Relaxed structures: Mo0.75W0.25Te2 on PtSSe

In the stack, the two sheets are strained by up to about 3% to share a cell.

The stack (Mo9Pt13S13Se13Te24W3), relaxed in r2SCAN+rVV10:
75
Lattice="12.6431 0 0 -6.3215 10.9492 0 0 0 23.8781" pbc="T T F"
S 7.291 0.281 6.944
S 3.89 1.126 6.945
S 0.486 1.967 6.945
S 9.725 2.805 6.945
S 6.323 3.65 6.944
S 2.919 4.494 6.945
S -0.486 5.334 6.946
S 8.755 6.174 6.945
S 5.351 7.018 6.945
S 1.944 7.86 6.946
S -1.459 8.704 6.946
S -4.861 9.546 6.944
S 4.374 10.386 6.944
Pt -0.001 0 8.215
Pt 9.237 0.841 8.219
Pt 5.835 1.685 8.22
Pt 2.431 2.529 8.219
Pt -0.974 3.369 8.22
Pt 8.268 4.21 8.22
Pt 4.863 5.054 8.22
Pt 1.458 5.896 8.222
Pt -1.944 6.738 8.22
Pt 7.296 7.579 8.216
Pt 3.89 8.42 8.218
Pt 0.486 9.264 8.221
Pt -2.917 10.109 8.217
Se 1.942 0.566 9.63
Se 11.178 1.4 9.634
Se 7.779 2.245 9.641
Se 4.376 3.089 9.64
Se 0.968 3.931 9.64
Se -2.432 4.773 9.641
Se 6.813 5.614 9.637
Se 3.407 6.453 9.639
Se 0.001 7.301 9.642
Se -3.399 8.147 9.633
Se 5.838 8.98 9.628
Se 2.431 9.822 9.638
Se -0.972 10.674 9.639
Te 2.423 0.167 13.329
Te 8.74 0.173 13.321
Te -0.738 2 13.322
Te 5.578 1.993 13.318
Te 2.421 3.819 13.32
Te 8.739 3.822 13.318
Te -0.744 5.644 13.318
Te 5.572 5.645 13.318
Te -3.907 7.463 13.326
Te 2.414 7.473 13.32
Te -0.743 9.29 13.317
Te 5.573 9.298 13.331
Mo 0.309 0.175 15.083
Mo 6.629 0.166 15.079
W 3.472 1.995 15.08
Mo 9.797 1.996 15.08
Mo 0.309 3.817 15.081
Mo 6.629 3.823 15.079
W -2.85 5.644 15.08
Mo 3.474 5.645 15.081
Mo 0.307 7.473 15.081
Mo 6.628 7.464 15.082
Mo -2.845 9.292 15.082
W 3.468 9.296 15.081
Te 2.418 0.171 16.84
Te 8.739 0.169 16.839
Te -0.744 1.995 16.842
Te 5.576 1.995 16.838
Te 2.418 3.818 16.839
Te 8.739 3.821 16.838
Te -0.745 5.645 16.839
Te 5.578 5.644 16.842
Te -3.904 7.468 16.84
Te 2.418 7.471 16.839
Te -0.743 9.294 16.842
Te 5.576 9.294 16.84
